Relaxed crystal structures

SnNbO4 (Cm), relaxed in r2SCAN:
{"group": "Cm", "cell": {"a": 13.219, "b": 3.832, "c": 6.277, "beta": 92.77}, "sites": [["Sn", "2a", 0, 0, 0], ["Sn", "2a", 0.4258, 0, 0.5137], ["Nb", "2a", 0.1408, 0, 0.5001], ["Nb", "2a", 0.2807, 0, 0.9718], ["O", "2a", 0.1363, 0, 0.8231], ["O", "2a", 0.1887, 0, 0.2219], ["O", "2a", 0.2797, 0, 0.6095], ["O", "2a", 0.3797, 0, 0.2095], ["O", "2a", 0.4414, 0, 0.8373], ["O", "2a", 0.5977, 0, 0.4812], ["O", "2a", 0.7957, 0, 0.9326], ["O", "2a", 0.9764, 0, 0.5171]]}

SnNbO4 (C2/c), relaxed in r2SCAN:
{"group": "C2/c", "cell": {"a": 9.819, "b": 11.877, "c": 5.26, "beta": 92.32}, "sites": [["Sn", "4e", 0, 0.6149, 0.25], ["Sn", "4e", 0, 0.1732, 0.25], ["Nb", "8f", 0.2623, 0.4106, 0.222], ["O", "8f", 0.1345, 0.0623, 0.0951], ["O", "8f", 0.1436, 0.4752, 0.4801], ["O", "8f", 0.1316, 0.3009, 0.1336], ["O", "8f", 0.115, 0.1743, 0.5827]]}

K4Nb2O7 (C2/m), relaxed in r2SCAN:
{"group": "C2/m", "cell": {"a": 10.902, "b": 6.399, "c": 7.361, "beta": 99.61}, "sites": [["K", "2a", 0, 0, 0], ["K", "2c", 0, 0, 0.5], ["K", "4i", 0.3145, 0, 0.3121], ["Nb", "4i", 0.3579, 0, 0.8], ["O", "2b", 0, 0.5, 0], ["O", "4i", 0.206, 0, 0.8724], ["O", "8j", 0.1256, 0.2691, 0.3379]]}

K4Nb2O7 (C2/m), relaxed in r2SCAN0:
{"group": "C2/m", "cell": {"a": 10.849, "b": 6.389, "c": 7.335, "beta": 99.42}, "sites": [["K", "2a", 0, 0, 0], ["K", "2c", 0, 0, 0.5], ["K", "4i", 0.3135, 0, 0.3129], ["Nb", "4i", 0.3583, 0, 0.8007], ["O", "2b", 0, 0.5, 0], ["O", "4i", 0.2075, 0, 0.8745], ["O", "8j", 0.125, 0.2705, 0.3362]]}
